Relaxed point defects in SiBeN2 (P41212)

Each is one defect in a periodic cell, named by the atoms that it adds and removes. Nearby atoms may have rearranged, and its site needn't be the most stable one. Unless it was free, the lattice is the bulk crystal's, which may come from another functional.

One interstitial Cu atom (Be32CuN64Si32, charge +1), loosely relaxed in r2SCAN:
129
Lattice="0 9.8313 -5.7274 9.8313 0 -5.7274 -9.8313 0 -5.7274" pbc="T T T"
N 0.862 8.863 -14.337
Si -0.875 8.977 -14.325
N -3.373 6.44 -12.878
N 1.543 6.436 -12.885
Si -1.627 6.525 -12.892
Si 3.283 6.53 -12.898
Be -3.332 8.24 -12.908
Be 1.556 8.244 -12.901
N -1.531 8.268 -12.904
N 3.394 8.274 -12.901
Si 0.746 0.841 -11.491
Be -0.869 4.028 -11.46
Si -4.082 5.76 -11.463
N -0.905 5.844 -11.484
Si 0.84 5.759 -11.464
Si 5.747 5.781 -11.473
N 4 5.863 -11.482
Be -5.742 8.886 -11.499
N -3.958 8.924 -11.45
Be -0.877 8.94 -11.468
N 0.936 8.932 -11.455
N 5.847 8.941 -11.454
Be 4.028 8.96 -11.455
N -3.979 4.02 -11.448
N 0.973 4.025 -11.444
Cu 2.756 0.482 -10.103
N -3.416 1.567 -10.051
N -8.328 6.449 -10.052
N -3.402 6.471 -10.05
N 1.51 6.483 -10.052
N 6.411 6.484 -10.052
Be -1.595 1.57 -10.041
N 1.225 1.615 -10.043
Be 4.292 1.892 -10.001
Si -3.296 3.308 -10.034
Si 1.64 3.278 -10.034
N -1.549 3.39 -10.019
N 3.428 3.385 -10.009
Be -6.525 6.457 -10.036
Be -1.572 6.48 -10.038
Be 3.326 6.511 -10.035
Be 8.231 6.501 -10.037
Si -8.275 8.183 -10.032
Si -3.277 8.202 -10.036
Si 1.612 8.221 -10.036
Si 6.515 8.225 -10.034
N -6.479 8.309 -10.006
N -1.544 8.308 -10.026
N 3.355 8.323 -10.015
N 8.255 8.307 -10.017
Be -4.045 0.892 -8.615
N -0.993 0.879 -8.574
Be 0.782 0.9 -8.588
N -4.014 3.986 -8.62
N 0.934 3.998 -8.626
N 5.829 4.018 -8.611
Si -5.758 4.082 -8.606
Si -0.819 4.075 -8.615
Si 4.08 4.121 -8.577
Si 8.985 4.079 -8.593
Be -8.968 5.79 -8.599
N -5.866 5.827 -8.589
Be -4.04 5.799 -8.604
N -0.941 5.816 -8.591
Be 0.883 5.801 -8.607
N 3.962 5.846 -8.582
Be 5.791 5.823 -8.601
N 8.869 5.815 -8.591
N -3.986 8.889 -8.622
N 0.898 8.903 -8.621
N 5.808 8.904 -8.614
Si -5.717 8.952 -8.559
Si -0.845 8.986 -8.608
Si 4.064 9.004 -8.604
Be 5.817 0.848 -8.55
N 4.033 0.897 -8.519
N -8.304 1.523 -7.151
N -3.354 1.538 -7.168
N 1.541 1.523 -7.166
N 6.446 1.538 -7.155
Si -6.559 1.639 -7.194
Si -1.62 1.629 -7.177
Si 3.284 1.634 -7.151
Si 8.18 1.621 -7.182
Be -8.265 3.353 -7.168
N -6.443 3.376 -7.191
Be -3.329 3.364 -7.179
N -1.501 3.364 -7.196
Be 1.574 3.355 -7.177
N 3.398 3.374 -7.183
Be 6.489 3.357 -7.166
N 8.314 3.359 -7.184
N -3.373 6.446 -7.161
N 1.541 6.442 -7.152
Si -1.627 6.525 -7.181
Si 3.281 6.543 -7.165
Be -3.325 8.249 -7.163
N -1.527 8.268 -7.201
Be 1.552 8.253 -7.167
N 3.391 8.286 -7.184
Si -4.053 0.821 -5.805
N 8.844 0.901 -5.787
N -5.774 0.963 -5.826
N -0.914 0.95 -5.751
Be -0.88 4.044 -5.754
Be -5.795 4.075 -5.757
N -0.921 5.852 -5.756
N 4.003 5.866 -5.754
Si 0.843 0.838 -5.75
Si 5.74 0.854 -5.734
N 3.994 0.95 -5.743
N -3.959 4.045 -5.734
N 0.932 4.012 -5.726
Be 4.035 4.041 -5.733
Si 0.823 5.752 -5.747
Be -0.927 8.935 -5.747
N 0.879 8.905 -5.73
N 1.492 1.563 -4.327
Be 3.33 1.59 -4.306
N -3.716 1.653 -4.32
Be -1.344 1.658 -4.302
Si -3.304 3.346 -4.309
Si 1.613 3.308 -4.309
N -1.558 3.367 -4.291
N 3.354 3.407 -4.292
N -0.974 0.905 -2.874
Be 0.887 0.873 -2.875
N 3.955 0.915 -2.869
N 0.892 3.977 -2.894

One interstitial Cu atom (Be32CuN64Si32, charge +3), loosely relaxed in r2SCAN:
129
Lattice="0 9.8313 -5.7274 9.8313 0 -5.7274 -9.8313 0 -5.7274" pbc="T T T"
Be 0.857 5.769 -14.308
N 0.885 8.872 -14.337
Si -0.872 8.988 -14.321
N -3.371 6.447 -12.878
N 1.54 6.436 -12.885
Si -1.625 6.526 -12.893
Si 3.281 6.514 -12.888
Be -3.329 8.241 -12.913
Be 1.565 8.242 -12.88
N -1.517 8.273 -12.907
N 3.401 8.258 -12.891
Si 0.709 0.899 -11.535
N -3.982 4.023 -11.451
Be -0.884 4.039 -11.46
Si -4.076 5.762 -11.465
N -0.909 5.847 -11.483
Si 0.833 5.767 -11.459
Si 5.753 5.785 -11.471
N -5.829 5.874 -11.479
N 4.005 5.855 -11.479
Be -5.705 8.837 -11.52
Be -0.873 8.939 -11.463
N 0.941 8.933 -11.45
N 5.858 8.945 -11.454
Be 8.828 8.976 -11.462
N 0.976 4.026 -11.445
N -3.957 8.923 -11.447
N -8.814 8.991 -11.415
Be 4.029 8.95 -11.448
Cu 2.634 0.349 -10.112
N -3.423 1.573 -10.059
N 1.289 1.62 -10.052
N -8.32 6.426 -10.052
N 6.422 6.489 -10.051
Be -1.626 1.587 -10.031
Be 4.265 1.871 -10.014
Si -3.299 3.316 -10.035
Si 1.669 3.331 -10.035
N -1.552 3.392 -10.021
N 3.434 3.378 -10.011
Be -6.545 6.318 -10.043
N -3.404 6.473 -10.047
Be -1.566 6.481 -10.035
N 1.51 6.486 -10.048
Be 3.333 6.507 -10.035
Be 8.228 6.484 -10.035
Si -8.293 8.118 -10.001
Si -3.266 8.199 -10.036
Si 1.62 8.225 -10.031
Si 6.518 8.225 -10.033
N -1.538 8.307 -10.017
N 3.362 8.317 -10.015
N 8.274 8.32 -10.02
N -6.48 8.389 -10.003
Be -4.048 0.897 -8.619
N -0.984 0.895 -8.581
Be 0.76 0.948 -8.561
N 3.908 0.863 -8.587
N -4.009 3.992 -8.619
N 0.929 3.992 -8.625
N 5.835 4.023 -8.612
Si -5.748 4.072 -8.605
Si -0.828 4.078 -8.614
Si 4.092 4.117 -8.578
Si 8.982 4.078 -8.596
N -5.874 5.826 -8.593
Be -4.026 5.796 -8.603
N -0.939 5.818 -8.587
Be 0.874 5.823 -8.607
N 3.961 5.838 -8.583
Be 5.797 5.826 -8.601
N 8.873 5.815 -8.592
N -3.976 8.903 -8.615
N 0.913 8.915 -8.61
N 5.82 8.91 -8.615
Si -0.83 8.986 -8.605
Si 4.076 9 -8.611
Si -5.691 8.933 -8.521
N -8.312 1.543 -7.164
N -3.368 1.534 -7.164
N 1.522 1.528 -7.165
N 6.424 1.537 -7.173
Si -6.564 1.641 -7.2
Si -1.629 1.636 -7.167
Si 3.258 1.633 -7.155
Si 8.161 1.636 -7.2
Be -8.26 3.373 -7.175
N -6.435 3.373 -7.189
Be -3.33 3.373 -7.178
N -1.506 3.366 -7.195
Be 1.569 3.361 -7.177
N 3.403 3.364 -7.19
Be 6.483 3.375 -7.17
N 8.308 3.363 -7.184
N -3.367 6.458 -7.162
Si -1.621 6.525 -7.174
Si 3.283 6.537 -7.173
N -1.49 8.274 -7.179
Be 1.597 8.276 -7.174
N 3.409 8.279 -7.188
N 1.54 6.458 -7.145
Be -3.324 8.246 -7.148
Si -4.069 0.816 -5.801
N -0.919 0.945 -5.752
N 3.986 0.938 -5.766
N 8.837 0.922 -5.784
N -5.825 0.951 -5.795
Be -0.889 4.034 -5.751
Be -5.779 4.074 -5.76
Si 0.816 5.736 -5.762
N -0.92 5.847 -5.75
Si 0.836 0.835 -5.743
Si 5.731 0.856 -5.739
N -3.954 4.05 -5.737
N 0.933 4.008 -5.732
Be 4.047 4.013 -5.736
N 1.491 1.566 -4.33
Be 3.326 1.582 -4.312
N -3.756 1.654 -4.318
Be -1.304 1.664 -4.303
Si -3.309 3.347 -4.312
Si 1.612 3.308 -4.311
N -1.562 3.355 -4.29
N 3.356 3.405 -4.293
Be -3.95 0.836 -2.858
N -0.976 0.903 -2.871
Be 0.891 0.88 -2.887
N 3.954 0.911 -2.866
N 0.891 3.979 -2.896

One interstitial Cu atom (Be32CuN64Si32, charge -1), loosely relaxed in r2SCAN:
129
Lattice="0 9.8313 -5.7274 9.8313 0 -5.7274 -9.8313 0 -5.7274" pbc="T T T"
N -0.933 5.823 -14.294
Be 0.845 5.901 -14.288
N 0.91 8.917 -14.325
Si -0.824 8.992 -14.304
N -3.33 6.417 -12.85
N 1.524 6.634 -12.908
Si 3.291 6.565 -12.867
Be -3.302 8.24 -12.873
N -1.483 8.259 -12.879
Be 1.606 8.335 -12.893
N 3.435 8.316 -12.888
Si -1.576 6.509 -12.846
Cu 2.121 4.262 -12.167
N 0.531 3.001 -11.487
Be -0.894 3.895 -11.456
N -0.835 5.783 -11.451
N -5.819 5.873 -11.459
Si 0.787 1.026 -11.407
N -3.998 4.009 -11.436
Si -4.075 5.754 -11.446
Si 5.784 5.795 -11.442
Si 0.944 5.865 -11.408
N 4.066 5.939 -11.441
N -3.945 8.923 -11.435
N 5.877 8.933 -11.422
N -8.911 8.978 -11.422
Be -5.789 8.961 -11.444
Be -0.852 8.957 -11.445
N 0.963 8.973 -11.426
Be 4.056 8.966 -11.445
Si 1.587 3.223 -10.109
Be 3.353 1.535 -9.998
N -3.423 1.56 -10.03
Be -1.618 1.566 -10.018
Si -3.316 3.303 -10.019
N -1.606 3.389 -9.983
N 3.395 3.358 -10.004
N -8.322 6.491 -10.025
Be -6.502 6.515 -10.003
N -3.383 6.465 -10.037
Be -1.545 6.467 -10.022
Be 3.344 6.539 -10
N 6.46 6.48 -10.017
Be 8.262 6.512 -10.011
N 1.531 6.592 -9.966
Si -3.275 8.207 -10.022
Si 6.559 8.222 -10.005
Si -8.218 8.266 -10.033
N -6.462 8.321 -9.995
N -1.532 8.305 -10.007
Si 1.643 8.285 -10.002
N 8.298 8.305 -9.987
N 3.389 8.362 -9.996
N 1.641 1.437 -9.939
N 0.907 3.976 -8.678
N -5.809 0.906 -8.582
Be -4.028 0.889 -8.582
N -0.953 0.902 -8.57
Be 0.921 0.854 -8.577
Be 5.785 0.88 -8.589
N -3.987 4.008 -8.613
N 5.81 3.984 -8.612
Si -5.721 4.086 -8.579
Si -0.834 4.074 -8.614
Si 4.061 4.082 -8.6
Si 8.938 4.087 -8.604
N -5.857 5.829 -8.554
Be -4.019 5.806 -8.581
N -0.929 5.817 -8.568
Be 0.891 5.818 -8.596
N 3.98 5.832 -8.561
Be 5.806 5.796 -8.579
N -3.988 8.886 -8.61
N 0.896 8.903 -8.599
N 5.85 8.887 -8.584
Si -5.734 8.995 -8.583
Si -0.837 8.986 -8.583
Si 4.107 9.001 -8.578
N 4.014 0.902 -8.547
Be -8.876 2.818 -7.304
N -8.204 1.325 -7.23
Si -6.5 1.59 -7.162
Si -1.611 1.629 -7.16
Si 3.306 1.629 -7.156
Si 8.152 1.583 -7.153
Be 1.582 3.35 -7.192
Be 6.457 3.33 -7.169
N 8.228 3.343 -7.221
Be -3.324 3.357 -7.16
N -1.494 3.37 -7.18
N 3.397 3.377 -7.172
Si -1.601 6.535 -7.158
Si 3.293 6.55 -7.15
Be -3.317 8.256 -7.152
N -1.504 8.271 -7.174
N 3.41 8.29 -7.17
N -3.353 1.534 -7.133
N 1.561 1.537 -7.134
N 6.423 1.512 -7.142
N -6.214 3.299 -7.15
N -3.341 6.444 -7.139
N 1.555 6.442 -7.126
Be 1.571 8.318 -7.123
Si -4.063 0.836 -5.725
Si 5.745 0.84 -5.715
N -5.797 0.912 -5.74
Si 0.844 0.866 -5.729
N 8.836 0.872 -5.74
N -0.901 0.955 -5.74
N 4.009 0.958 -5.733
Be -5.667 4.015 -5.672
Be -0.875 4.048 -5.734
N 0.952 4.02 -5.705
N -3.92 4.05 -5.702
Be 4.025 4.051 -5.719
Si 0.845 5.769 -5.714
N -0.9 5.86 -5.735
Be -0.851 8.963 -5.719
N -3.397 1.561 -4.308
Be -1.581 1.584 -4.292
N 1.53 1.551 -4.313
Be 3.352 1.58 -4.283
Si -3.296 3.304 -4.291
Si 1.616 3.29 -4.289
N -1.56 3.406 -4.296
N 3.356 3.415 -4.253
Be 0.918 0.788 -2.898
N 0.839 3.883 -2.861
N -0.955 0.903 -2.842

One interstitial Cu atom (Be32CuN64Si32, charge -3), loosely relaxed in r2SCAN:
129
Lattice="0 9.8313 -5.7274 9.8313 0 -5.7274 -9.8313 0 -5.7274" pbc="T T T"
Be 0.857 5.846 -14.288
N 0.893 8.909 -14.323
Si -0.84 8.978 -14.322
N -3.336 6.42 -12.851
Si -1.582 6.491 -12.86
N 1.533 6.598 -12.91
Si 3.287 6.604 -12.884
Be -3.305 8.22 -12.881
N -1.482 8.247 -12.891
Be 1.582 8.309 -12.899
N 3.408 8.342 -12.921
N 0.431 3.001 -11.453
Be -0.978 3.862 -11.502
Si -4.091 5.754 -11.459
N -0.812 5.752 -11.489
Si 5.755 5.794 -11.473
N -5.834 5.9 -11.463
N 4.075 6.078 -11.473
N 5.878 8.901 -11.45
Be -0.845 8.952 -11.459
Be 4.036 8.95 -11.459
Si 0.718 1.163 -11.398
Cu 2.421 4.176 -11.365
Si 0.995 5.793 -11.427
N -3.936 8.915 -11.434
N -8.914 9.036 -11.417
Be -5.802 8.969 -11.449
N 0.96 8.993 -11.437
Be -1.713 1.556 -10.057
N 3.699 3.245 -10.12
Si -3.444 3.272 -10.05
N -1.786 3.359 -10.084
N -3.515 1.524 -10.038
Be 3.297 1.626 -10.002
N -3.375 6.442 -10.045
Be -1.485 6.413 -10.041
N -8.34 6.509 -10.025
Be -6.525 6.528 -10.015
N 6.457 6.462 -10.049
Be 8.246 6.486 -10.035
N 1.515 6.641 -9.999
Be 3.346 6.595 -10.014
Si -3.258 8.183 -10.028
Si 6.552 8.195 -10.026
Si -8.236 8.284 -10.046
N -6.473 8.326 -10.006
N -1.511 8.283 -10.017
Si 1.634 8.315 -10.006
N 8.293 8.288 -10.004
N 3.377 8.399 -9.998
N 1.557 1.501 -9.872
Si 1.077 3.257 -9.78
Si -0.864 3.928 -8.765
Be 0.898 0.84 -8.551
N -5.837 0.909 -8.58
Be -4.059 0.874 -8.582
N -1.014 0.875 -8.592
N 3.992 0.893 -8.562
Be 5.752 0.902 -8.603
N -4.034 3.986 -8.61
N 5.786 4.032 -8.614
Si -5.761 4.095 -8.551
Si 3.733 4.126 -8.646
Si 8.942 4.073 -8.613
N 1.852 4.245 -8.551
N -0.853 5.705 -8.601
Be 5.762 5.742 -8.594
N -5.878 5.837 -8.559
Be -4.026 5.785 -8.601
Be 1.076 5.774 -8.588
N 8.882 5.816 -8.585
N 4 5.908 -8.571
N -3.99 8.868 -8.628
N 5.846 8.876 -8.602
Si -5.741 9.008 -8.605
Si -0.829 8.99 -8.594
N 0.905 8.957 -8.598
Si 4.104 9.009 -8.585
N 8.172 3.343 -7.263
N -8.236 1.419 -7.209
Si -6.539 1.573 -7.161
Si -1.633 1.606 -7.174
Si 8.115 1.599 -7.172
N -1.485 3.335 -7.229
Be -3.271 3.362 -7.195
Be 6.385 3.359 -7.219
N -3.323 6.415 -7.18
Si -1.569 6.473 -7.213
Si 3.297 6.591 -7.157
Be -3.301 8.218 -7.178
N -1.481 8.226 -7.206
N 3.418 8.328 -7.169
N -3.377 1.518 -7.137
N 6.382 1.5 -7.149
N 1.559 1.551 -7.13
Si 3.321 1.603 -7.148
Be -8.599 3.108 -7.143
N -6.263 3.291 -7.133
N 3.548 3.286 -7.085
Be 1.78 3.408 -7.112
N 1.554 6.535 -7.096
Be 1.562 8.353 -7.108
N -5.82 0.889 -5.751
N -0.92 0.947 -5.752
N 8.77 0.856 -5.76
Be -0.864 4.036 -5.774
N -3.835 4.055 -5.755
N -0.898 5.838 -5.759
Si -4.08 0.826 -5.719
Si 5.71 0.802 -5.736
Si 0.831 0.887 -5.733
N 3.977 0.898 -5.721
Be -5.39 3.595 -5.732
N 0.991 4.044 -5.697
Be 4.05 4.035 -5.717
N 5.782 4.022 -5.723
Si 0.849 5.789 -5.722
Be -0.844 8.968 -5.739
N -3.409 1.568 -4.316
Be -1.607 1.595 -4.304
N 1.494 1.577 -4.305
Be 3.329 1.575 -4.285
Si -3.324 3.334 -4.253
Si 1.613 3.315 -4.266
N -1.548 3.395 -4.317
N 3.355 3.413 -4.234
N -0.997 0.897 -2.853
Be 0.873 0.859 -2.862
N 0.861 3.951 -2.847

One interstitial Cu atom (Be32CuN64Si32, charge -2, atomic moments summing to 0.5 μB), loosely relaxed in r2SCAN:
129
Lattice="0 9.8313 -5.7274 9.8313 0 -5.7274 -9.8313 0 -5.7274" pbc="T T T"
N -0.936 5.851 -14.312
N 0.771 8.878 -14.297
Si -0.921 9.008 -14.313
N 3.385 8.287 -12.969
N -3.365 6.406 -12.873
N 1.554 6.438 -12.875
Si -1.622 6.542 -12.886
Si 3.298 6.548 -12.918
Be -3.297 8.276 -12.916
N -1.557 8.276 -12.903
Be 1.554 8.263 -12.918
Be -5.477 8.486 -11.553
N -0.917 0.95 -11.468
Be -0.882 4.052 -11.455
Be 4.006 4.054 -11.466
Si -4.058 5.689 -11.458
Si 0.837 5.766 -11.465
N -0.9 5.869 -11.482
N 3.999 5.879 -11.483
N -3.861 9.001 -11.542
Be 4.011 8.957 -11.502
Be 8.826 8.96 -11.483
N 0.925 4.028 -11.439
Be -0.966 8.944 -11.429
N 0.915 8.921 -11.441
N 5.819 8.924 -11.439
Cu -6.859 9.757 -10.617
N -5.461 7.853 -10.065
N -3.415 1.535 -10.026
Be -1.57 1.583 -10.033
N 1.379 1.601 -10.009
Si -3.303 3.272 -10.016
Si 1.565 3.295 -10.018
N -1.565 3.413 -10
N 3.315 3.486 -9.991
N -3.336 6.352 -10.044
N -8.221 6.543 -10.041
Be -6.351 6.459 -10.041
Be -1.609 6.531 -10.029
N 1.51 6.468 -10.042
Be 3.319 6.502 -10.04
N 6.409 6.462 -10.046
Be 8.238 6.528 -10.025
Si -3.584 8.132 -9.997
Si 1.588 8.214 -10.026
Si 6.485 8.209 -10.031
Si -8.314 8.329 -10.042
N -1.646 8.297 -10.016
N 3.338 8.33 -10.019
N 8.2 8.332 -10
Be 3.594 1.839 -9.923
Si -5.754 8.978 -8.732
Be -4.05 0.879 -8.576
N -0.991 0.921 -8.569
Be 0.835 0.871 -8.582
Be 5.851 0.887 -8.551
N -4.028 3.931 -8.603
Si -5.773 4.044 -8.578
N 0.885 3.995 -8.596
N 5.807 3.966 -8.603
Si -0.854 4.099 -8.586
Si 4.064 4.094 -8.576
Si 8.998 4.107 -8.595
Be -4.039 5.74 -8.597
Be -8.919 5.84 -8.608
N -5.854 5.753 -8.551
N -0.94 5.838 -8.568
Be 0.857 5.795 -8.593
N 3.975 5.821 -8.603
Be 5.786 5.79 -8.595
N 0.858 8.87 -8.615
N 5.794 8.888 -8.617
Si -0.922 8.98 -8.627
Si 4.056 8.978 -8.59
N -5.885 0.889 -8.523
N 4.087 1.038 -8.533
N -3.943 9.017 -8.53
N -8.324 1.544 -7.16
N -3.355 1.556 -7.158
Si -1.624 1.645 -7.159
Si 3.301 1.634 -7.154
Be -8.281 3.345 -7.159
Be -3.352 3.334 -7.155
Be 6.497 3.312 -7.157
N -6.484 3.376 -7.177
N -1.518 3.392 -7.163
Be 1.568 3.354 -7.155
N 3.366 3.382 -7.171
N 8.324 3.383 -7.186
N 1.551 6.405 -7.156
Si 3.285 6.471 -7.18
Si -1.634 6.553 -7.161
N 3.435 8.19 -7.2
Be -3.35 8.293 -7.177
N -1.594 8.283 -7.2
N 1.549 1.514 -7.138
N 6.492 1.546 -7.105
Si -6.571 1.628 -7.111
Si 8.23 1.628 -7.145
N -3.373 6.404 -7.15
Be 1.492 8.206 -7.148
N 4.02 5.741 -5.804
N 0.641 8.79 -5.787
Si -8.96 0.743 -5.732
Si 0.823 0.828 -5.732
Si 5.745 0.839 -5.726
Si -4.023 0.874 -5.729
N -0.916 0.959 -5.746
N 3.997 0.952 -5.729
N -5.697 1.258 -5.678
N -3.997 4.012 -5.704
N 0.942 4.04 -5.695
Be 4.033 4.001 -5.733
N 5.855 3.952 -5.714
Be -0.871 4.078 -5.723
Si -4.095 5.754 -5.738
Si 0.862 5.799 -5.701
N -0.892 5.896 -5.735
N 1.493 1.549 -4.312
N -3.342 1.572 -4.304
Be -1.581 1.587 -4.288
Be 3.317 1.564 -4.273
Si -3.292 3.307 -4.294
Si 1.611 3.296 -4.293
N -1.551 3.441 -4.282
N 3.355 3.368 -4.273
Be 0.84 0.867 -2.859
N 0.905 4.002 -2.891
N -0.953 0.909 -2.848

One interstitial Cu atom (Be32CuN64Si32, atomic moments summing to 0.5 μB), loosely relaxed in r2SCAN:
129
Lattice="0 9.8313 -5.7274 9.8313 0 -5.7274 -9.8313 0 -5.7274" pbc="T T T"
N 0.86 8.862 -14.34
Si -0.877 8.986 -14.327
N -3.366 6.436 -12.874
N 1.548 6.432 -12.889
Si -1.624 6.532 -12.896
Si 3.289 6.547 -12.9
Be -3.34 8.224 -12.91
Be 1.556 8.248 -12.902
N -1.534 8.277 -12.907
N 3.385 8.297 -12.909
Si 0.759 0.841 -11.486
Be -0.884 4.038 -11.471
N 0.922 4.023 -11.458
Be 4.016 4.104 -11.488
Si -4.078 5.754 -11.464
Si 0.835 5.76 -11.469
N -5.825 5.878 -11.479
N -0.908 5.863 -11.483
N 4.012 5.894 -11.487
Be -5.727 8.845 -11.483
N -3.986 8.878 -11.459
N 0.943 8.925 -11.454
N 5.844 8.933 -11.455
Be 8.903 8.944 -11.473
Be -0.872 8.96 -11.472
Be 4.028 8.971 -11.457
N -3.99 4.013 -11.443
Cu 2.797 0.515 -10.124
N -3.41 1.557 -10.055
N -8.325 6.446 -10.054
N 1.515 6.475 -10.053
N 6.42 6.476 -10.053
Be -1.59 1.578 -10.042
N 1.237 1.619 -10.04
Be 4.194 2.079 -10.028
Si -3.307 3.299 -10.032
Si 1.582 3.305 -10.034
N -1.564 3.402 -10.019
N 3.31 3.51 -10.017
Be -6.527 6.458 -10.036
N -3.393 6.455 -10.048
Be -1.572 6.491 -10.038
Be 3.336 6.513 -10.034
Be 8.227 6.494 -10.034
Si -8.276 8.183 -10.032
Si -3.281 8.19 -10.035
Si 1.613 8.216 -10.034
Si 6.511 8.214 -10.037
N -6.486 8.325 -10.008
N -1.549 8.321 -10.024
N 3.353 8.338 -10.012
N 8.25 8.315 -10.018
N -5.858 0.927 -8.576
Be -4.033 0.882 -8.606
N -0.982 0.89 -8.584
Be 0.794 0.899 -8.589
N 4.081 0.937 -8.551
N -4.028 3.973 -8.619
N 0.891 3.995 -8.611
N 5.827 4.037 -8.578
Si -5.768 4.095 -8.608
Si -0.849 4.083 -8.604
Si 4.079 4.131 -8.589
Be -8.98 5.775 -8.6
N -5.861 5.842 -8.592
Be -4.036 5.794 -8.6
N -0.947 5.827 -8.59
Be 0.875 5.796 -8.604
Be 5.81 5.805 -8.599
N 8.872 5.82 -8.589
N 3.974 5.868 -8.578
N -3.998 8.851 -8.616
N 0.902 8.887 -8.618
N 5.805 8.891 -8.617
Si -5.716 8.981 -8.565
Si -0.84 8.999 -8.604
Si 4.064 9.013 -8.597
N -3.334 1.504 -7.167
N 1.569 1.511 -7.173
N 6.464 1.517 -7.166
Si -1.606 1.628 -7.173
Si 3.311 1.649 -7.169
Si 8.197 1.625 -7.188
Si -6.524 1.664 -7.167
Be -8.283 3.348 -7.174
Be -3.344 3.343 -7.168
Be 1.565 3.346 -7.178
N -6.469 3.405 -7.197
N -1.527 3.369 -7.193
N 3.387 3.391 -7.189
Be 6.49 3.357 -7.168
N 8.299 3.366 -7.184
N -3.366 6.434 -7.156
Si -1.625 6.533 -7.175
Si 3.284 6.549 -7.167
Be -3.332 8.234 -7.162
N -1.53 8.275 -7.199
Be 1.55 8.25 -7.166
N 3.383 8.3 -7.175
N -8.272 1.513 -7.136
N 1.544 6.434 -7.149
Si -3.982 0.791 -5.763
N -0.873 0.95 -5.773
N 8.857 0.913 -5.782
N 4.009 0.963 -5.751
N -5.693 1.073 -5.773
N -0.92 5.86 -5.755
Si 0.859 0.839 -5.749
Si 5.753 0.848 -5.745
N -3.992 4.024 -5.749
Be -0.938 4.029 -5.721
N 0.915 3.999 -5.726
Be 4.027 4.046 -5.736
Si 0.818 5.738 -5.746
Si -4.072 5.752 -5.739
N 0.878 8.903 -5.728
N -3.255 1.391 -4.329
Be -1.536 1.585 -4.314
N 1.526 1.55 -4.327
Be 3.334 1.595 -4.303
Si -3.46 3.192 -4.294
Si 1.596 3.297 -4.309
N -1.634 3.384 -4.292
N 3.342 3.421 -4.292
Be -3.953 0.82 -2.867
N -0.913 0.911 -2.853
Be 0.888 0.88 -2.871
N 0.863 3.963 -2.901
Si -0.894 4.067 -2.9

One interstitial Cu atom (Be32CuN64Si32, charge +2, atomic moments summing to 0.9 μB), loosely relaxed in r2SCAN:
129
Lattice="0 9.8313 -5.7274 9.8313 0 -5.7274 -9.8313 0 -5.7274" pbc="T T T"
Be 0.86 5.777 -14.316
N 0.884 8.878 -14.345
Si -0.87 8.984 -14.325
N -3.37 6.446 -12.878
N 1.541 6.439 -12.886
Si -1.624 6.525 -12.895
Si 3.282 6.518 -12.891
Be -3.328 8.241 -12.912
Be 1.563 8.246 -12.89
N -1.519 8.271 -12.908
N 3.398 8.263 -12.891
Si 0.713 0.878 -11.523
Be -0.878 4.035 -11.461
Si -4.078 5.762 -11.465
N -0.906 5.845 -11.485
Si 0.837 5.766 -11.461
Si 5.751 5.784 -11.472
N 4.003 5.857 -11.48
Be -5.717 8.852 -11.514
Be -0.874 8.939 -11.466
N 0.939 8.936 -11.454
N 5.854 8.944 -11.453
Be 8.89 8.948 -11.466
N -3.981 4.024 -11.45
N 0.973 4.029 -11.445
N -3.958 8.923 -11.448
N -8.889 8.953 -11.435
Be 4.031 8.954 -11.448
Cu 2.685 0.394 -10.103
N -3.42 1.571 -10.053
N 1.275 1.616 -10.056
N -8.321 6.431 -10.053
N 1.511 6.487 -10.051
N 6.419 6.488 -10.052
Be -1.616 1.581 -10.036
Be 4.279 1.883 -10.008
Si -3.298 3.314 -10.035
Si 1.654 3.311 -10.036
N -1.551 3.391 -10.021
N 3.43 3.378 -10.009
Be -6.523 6.406 -10.039
N -3.402 6.472 -10.049
Be -1.569 6.48 -10.037
Be 3.329 6.509 -10.035
Be 8.232 6.492 -10.036
Si -8.293 8.135 -10.021
Si -3.27 8.199 -10.035
Si 1.615 8.225 -10.033
Si 6.522 8.227 -10.034
N -6.48 8.348 -10.001
N -1.54 8.307 -10.022
N 3.358 8.32 -10.014
N 8.27 8.312 -10.019
Be -4.047 0.894 -8.617
N -0.986 0.891 -8.579
Be 0.766 0.932 -8.571
N 3.972 0.874 -8.553
N -4.013 3.99 -8.62
N 0.932 3.996 -8.626
N 5.83 4.021 -8.611
Si -5.755 4.078 -8.606
Si -0.824 4.076 -8.615
Si 4.085 4.12 -8.577
Si 8.982 4.077 -8.595
N -5.868 5.827 -8.59
Be -4.032 5.799 -8.603
N -0.939 5.816 -8.589
Be 0.879 5.812 -8.608
N 3.962 5.841 -8.583
Be 5.795 5.827 -8.601
N 8.872 5.813 -8.592
N -3.977 8.895 -8.617
N 0.905 8.911 -8.615
N 5.816 8.907 -8.615
Si -0.839 8.985 -8.605
Si 4.071 8.999 -8.606
Si -5.697 8.931 -8.531
N -8.308 1.535 -7.158
N -3.365 1.536 -7.164
N 1.533 1.528 -7.167
N 6.43 1.538 -7.165
Si -6.562 1.641 -7.2
Si -1.627 1.632 -7.171
Si 3.274 1.633 -7.152
Si 8.166 1.628 -7.192
Be -8.263 3.367 -7.172
N -6.44 3.374 -7.189
Be -3.331 3.371 -7.179
N -1.507 3.364 -7.196
Be 1.573 3.358 -7.177
N 3.4 3.368 -7.187
Be 6.484 3.366 -7.167
N 8.309 3.36 -7.185
N -3.368 6.453 -7.161
Si -1.622 6.524 -7.177
Si 3.282 6.538 -7.169
Be -3.316 8.249 -7.153
N -1.506 8.27 -7.188
Be 1.573 8.264 -7.171
N 3.399 8.28 -7.186
N 1.541 6.452 -7.149
Si -4.063 0.817 -5.801
N -0.918 0.947 -5.752
N 3.99 0.943 -5.752
N 8.834 0.915 -5.784
N -5.812 0.951 -5.803
Be -0.886 4.037 -5.752
Be -5.786 4.075 -5.758
Si 0.82 5.743 -5.757
N -0.919 5.847 -5.754
N 4.004 5.869 -5.752
Si 0.84 0.841 -5.747
Si 5.736 0.855 -5.735
N -3.958 4.048 -5.735
N 0.932 4.01 -5.73
Be 4.039 4.031 -5.734
N 1.494 1.565 -4.328
Be 3.329 1.586 -4.309
N -3.735 1.654 -4.32
Be -1.342 1.656 -4.302
Si -3.308 3.349 -4.31
Si 1.613 3.308 -4.311
N -1.562 3.36 -4.291
N 3.355 3.405 -4.292
N -0.976 0.903 -2.872
Be 0.887 0.878 -2.884
N 3.956 0.91 -2.865
N 0.891 3.978 -2.896
Be -4.005 0.844 -2.838
